Relaxed structures: Sr(111) on SrHfO3(001) (orthorhombic perovskite structure)

The metal film is strained to fit the substrate, and the learned potential PET-MAD placed it. DFT then relaxed the substrate's upper half and the film's two nearest planes, with the rest of the film rigid.

The strained film alone (32 Sr atoms), relaxed in r2SCAN+rVV10:
32
Lattice="0 8.1393 0 -17.3432 0 0 0 0 33.9182" pbc="T T F"
Sr -15.974 2.457 18.148
Sr -7.307 2.444 18.157
Sr -11.641 2.455 18.156
Sr -2.973 2.454 18.158
Sr -13.79 6.533 18.16
Sr -9.453 6.52 18.152
Sr -5.122 6.517 18.159
Sr -0.787 6.528 18.153
Sr -13.819 3.987 21.503
Sr -9.479 3.99 21.5
Sr -5.149 3.986 21.504
Sr -0.81 3.992 21.497
Sr -15.966 8.063 21.498
Sr -11.621 8.059 21.501
Sr -7.289 8.054 21.502
Sr -2.962 8.057 21.503
Sr -15.96 2.462 24.93
Sr -11.624 2.462 24.93
Sr -7.288 2.462 24.93
Sr -2.952 2.462 24.93
Sr -13.792 6.532 24.93
Sr -9.456 6.532 24.93
Sr -5.12 6.532 24.93
Sr -0.784 6.532 24.93
Sr -13.792 1.106 28.432
Sr -9.456 1.106 28.432
Sr -5.12 1.106 28.432
Sr -0.784 1.106 28.432
Sr -15.96 5.175 28.432
Sr -11.624 5.175 28.432
Sr -7.288 5.175 28.432
Sr -2.952 5.175 28.432

The substrate's slab alone (24 Hf, 72 O and 24 Sr atoms), relaxed in r2SCAN+rVV10:
120
Lattice="0 8.1393 0 -17.3432 0 0 0 0 33.9182" pbc="T T F"
O -13.461 4.115 5.5
O -7.68 4.115 5.5
O -1.899 4.115 5.5
O -13.461 8.093 5.5
O -7.68 8.093 5.5
O -1.899 8.093 5.5
O -17.142 2.034 6.038
O -11.361 2.034 6.038
O -5.58 2.034 6.038
Sr -14.594 2.035 6.189
Sr -8.813 2.035 6.189
Sr -3.032 2.035 6.189
Sr -14.612 6.104 6.349
Sr -8.831 6.104 6.349
Sr -3.05 6.104 6.349
Hf -11.804 0.048 6.476
Hf -6.022 0.048 6.476
Hf -0.241 0.048 6.476
Hf -11.804 4.021 6.476
Hf -6.023 4.021 6.476
Hf -0.242 4.021 6.476
O -17.198 6.104 6.472
O -11.417 6.104 6.472
O -5.636 6.104 6.472
O -15.688 0.17 7.608
O -9.907 0.17 7.608
O -4.126 0.17 7.608
O -15.688 3.899 7.608
O -9.907 3.899 7.608
O -4.126 3.899 7.608
O -12.7 0.25 8.194
O -6.919 0.25 8.194
O -1.138 0.25 8.194
O -12.7 3.819 8.194
O -6.919 3.819 8.194
O -1.138 3.819 8.194
O -14.297 6.104 8.876
O -8.516 6.104 8.876
O -2.735 6.104 8.876
Sr -17.182 2.034 9.342
Sr -11.401 2.034 9.342
Sr -5.62 2.034 9.342
Hf -14.508 4.086 9.261
Hf -8.727 4.086 9.261
Hf -2.946 4.086 9.261
Sr -11.713 6.104 9.323
Sr -5.932 6.104 9.323
Sr -0.151 6.104 9.323
Hf -14.508 8.123 9.261
Hf -8.727 8.123 9.261
Hf -2.946 8.123 9.261
O -14.553 2.035 9.633
O -8.773 2.035 9.633
O -2.991 2.035 9.633
O -16.086 4.371 10.546
O -10.305 4.371 10.546
O -4.524 4.371 10.546
O -16.086 7.838 10.546
O -10.305 7.838 10.546
O -4.524 7.838 10.546
O -13.205 4.354 10.942
O -7.424 4.354 10.942
O -1.643 4.354 10.942
O -13.205 7.855 10.942
O -7.424 7.855 10.942
O -1.643 7.855 10.942
O -11.651 2.035 11.835
O -5.87 2.035 11.835
O -0.089 2.035 11.835
Sr -14.289 2.035 12.122
Sr -8.508 2.035 12.122
Sr -2.727 2.035 12.122
Sr -14.604 6.104 12.148
Sr -8.823 6.104 12.148
Sr -3.042 6.104 12.148
Hf -11.614 4.083 12.213
Hf -5.833 4.083 12.213
Hf -0.052 4.083 12.213
Hf -11.614 8.126 12.213
Hf -5.833 8.126 12.213
Hf -0.052 8.126 12.213
O -17.189 6.104 12.589
O -11.408 6.104 12.589
O -5.627 6.104 12.589
O -15.582 0.246 13.274
O -9.801 0.246 13.274
O -4.02 0.246 13.274
O -15.582 3.824 13.274
O -9.801 3.824 13.274
O -4.02 3.824 13.274
O -12.784 0.173 13.871
O -7.003 0.173 13.871
O -1.222 0.173 13.871
O -12.784 3.896 13.871
O -7.003 3.896 13.871
O -1.222 3.896 13.871
Hf -14.687 0.048 14.992
Hf -8.906 0.048 14.992
Hf -3.125 0.048 14.992
Hf -14.687 4.021 14.993
Hf -8.906 4.021 14.993
Hf -3.125 4.021 14.993
O -14.301 6.104 14.992
O -8.52 6.104 14.992
O -2.739 6.104 14.992
Sr -11.714 6.104 15.121
Sr -5.933 6.104 15.121
Sr -0.152 6.104 15.121
Sr -11.699 2.035 15.298
Sr -5.918 2.035 15.298
Sr -0.137 2.035 15.298
O -14.248 2.035 15.433
O -8.467 2.035 15.433
O -2.686 2.035 15.433
O -16.342 4.117 15.973
O -10.561 4.117 15.973
O -4.779 4.117 15.973
O -16.342 8.092 15.972
O -10.561 8.092 15.972
O -4.78 8.092 15.972

The strained film alone (32 Sr atoms), relaxed in r2SCAN+rVV10:
32
Lattice="0 8.1393 0 -17.3432 0 0 0 0 33.9182" pbc="T T F"
Sr -13.729 1.886 17.79
Sr -9.393 1.886 17.79
Sr -5.058 1.886 17.79
Sr -0.722 1.886 17.79
Sr -15.897 5.955 17.79
Sr -11.561 5.955 17.79
Sr -7.226 5.955 17.79
Sr -2.889 5.955 17.79
Sr -15.893 0.435 21.181
Sr -11.558 0.435 21.181
Sr -7.222 0.435 21.181
Sr -2.886 0.435 21.181
Sr -13.726 4.505 21.181
Sr -9.389 4.505 21.181
Sr -5.054 4.505 21.181
Sr -0.718 4.505 21.181
Sr -15.894 2.956 24.628
Sr -11.559 2.956 24.628
Sr -7.223 2.956 24.628
Sr -2.887 2.956 24.628
Sr -13.726 7.026 24.628
Sr -9.391 7.026 24.628
Sr -5.055 7.026 24.628
Sr -0.719 7.026 24.628
Sr -13.726 1.599 28.13
Sr -9.391 1.599 28.13
Sr -5.055 1.599 28.13
Sr -0.719 1.599 28.13
Sr -15.894 5.669 28.13
Sr -11.559 5.669 28.13
Sr -7.223 5.669 28.13
Sr -2.887 5.669 28.13
